Relaxed surfaces of SbNi3 (Pmmn)

Miller indices refer to the conventional cell with roughly a = 5.3 Å, b = 4.2 Å, c = 4.5 Å. A slab's termination, or an adsorbate's site, needn't be the most stable one. Unless it was free, the lattice is the bulk crystal's, which may come from another functional.

A (001) slab (12 Ni and 4 Sb atoms), relaxed in RPBE:
16
Lattice="4.3217 0 0 0 5.3762 0 0 0 21.8306" pbc="T T F"
Sb 0 0 7.059
Ni 0 2.688 7.327
Ni 2.161 1.355 7.859
Ni 2.161 4.021 7.859
Ni 0 1.315 9.401
Ni 0 4.061 9.401
Ni 2.161 0 10.101
Sb 2.161 2.688 10.102
Sb 0 0 11.728
Ni 0 2.688 11.73
Ni 2.161 1.373 12.429
Ni 2.161 4.003 12.429
Ni 0 1.333 13.972
Ni 0 4.043 13.972
Ni 2.161 0 14.504
Sb 2.161 2.688 14.771

A (001) slab with F added as an adsorbate (1 F, 24 Ni and 8 Sb atoms), relaxed in RPBE with the first 16 atoms held:
33
Lattice="4.3217 5.3762 0 -4.3217 5.3762 0 0 0 21.8306" pbc="T T F"
Sb 0 0 5.809
Sb 0 5.376 5.809
Ni 0 2.688 6.077
Ni 0 8.064 6.077
Ni -2.161 4.021 6.609
Ni 2.161 4.021 6.609
Ni -2.161 6.731 6.609
Ni 2.161 6.731 6.609
Ni 0 1.315 8.151
Ni 0 4.061 8.151
Ni 0 6.691 8.151
Ni 0 9.437 8.151
Sb -2.161 2.688 8.852
Sb 2.161 2.688 8.852
Ni -2.161 5.376 8.851
Ni 2.161 5.376 8.851
Sb 0 0 10.491
Ni 0 2.688 10.479
Sb 0 5.376 10.491
Ni 0 8.064 10.479
Ni -2.161 3.995 11.186
Ni 2.161 4.017 11.154
Ni -2.161 6.735 11.154
Ni 2.161 6.758 11.186
Ni 0.014 1.356 12.734
Ni 0.014 4.02 12.734
Ni -0.014 6.733 12.734
Ni -0.014 9.396 12.734
Ni 2.161 5.346 13.221
Ni -2.161 5.407 13.221
Sb -2.161 2.688 13.535
Sb 2.161 2.688 13.614
F 2.161 2.688 15.612

A (001) slab with F added as an adsorbate (1 F, 24 Ni and 8 Sb atoms), relaxed in RPBE with the first 16 atoms held:
33
Lattice="4.3217 5.3762 0 -4.3217 5.3762 0 0 0 21.8306" pbc="T T F"
Sb 0 0 5.809
Sb 0 5.376 5.809
Ni 0 2.688 6.077
Ni 0 8.064 6.077
Ni -2.161 4.021 6.609
Ni 2.161 4.021 6.609
Ni -2.161 6.731 6.609
Ni 2.161 6.731 6.609
Ni 0 1.315 8.151
Ni 0 4.061 8.151
Ni 0 6.691 8.151
Ni 0 9.437 8.151
Sb -2.161 2.688 8.852
Sb 2.161 2.688 8.852
Ni -2.161 5.376 8.851
Ni 2.161 5.376 8.851
Ni 0 2.672 10.49
Sb -4.317 5.376 10.474
Sb -0.003 5.376 10.469
Ni 0 8.08 10.49
Ni -2.159 4.015 11.193
Ni 2.162 4.005 11.151
Ni -2.159 6.737 11.193
Ni 2.162 6.747 11.151
Ni -0.013 1.367 12.722
Ni -0.014 4.056 12.712
Ni -0.014 6.696 12.712
Ni -0.013 9.385 12.722
Ni 2.079 5.376 13.209
Ni -2.095 5.376 13.364
Sb 2.167 2.722 13.496
Sb 2.167 8.03 13.496
F -3.854 5.376 14.389

A (001) slab with F added as an adsorbate (1 F, 24 Ni and 8 Sb atoms), relaxed in RPBE with the first 16 atoms held:
33
Lattice="4.3217 5.3762 0 -4.3217 5.3762 0 0 0 21.8306" pbc="T T F"
Sb 0 0 5.809
Sb 0 5.376 5.809
Ni 0 2.688 6.077
Ni 0 8.064 6.077
Ni -2.161 4.021 6.609
Ni 2.161 4.021 6.609
Ni -2.161 6.731 6.609
Ni 2.161 6.731 6.609
Ni 0 1.315 8.151
Ni 0 4.061 8.151
Ni 0 6.691 8.151
Ni 0 9.437 8.151
Sb -2.161 2.688 8.852
Sb 2.161 2.688 8.852
Ni -2.161 5.376 8.851
Ni 2.161 5.376 8.851
Ni 0.001 2.689 10.468
Sb -4.312 5.378 10.478
Sb -0.009 5.378 10.478
Ni -0.001 8.065 10.468
Ni -2.161 4.019 11.226
Ni 2.161 4.01 11.158
Ni -2.161 6.727 11.227
Ni 2.161 6.744 11.157
Ni 0.004 1.348 12.714
Ni -0.007 4.038 12.71
Ni -0.004 6.724 12.714
Ni 0.007 9.414 12.71
Ni 2.161 5.38 13.226
Ni -2.161 5.376 13.423
Sb 2.161 2.745 13.507
Sb 2.161 8.014 13.506
F -2.161 5.417 15.24
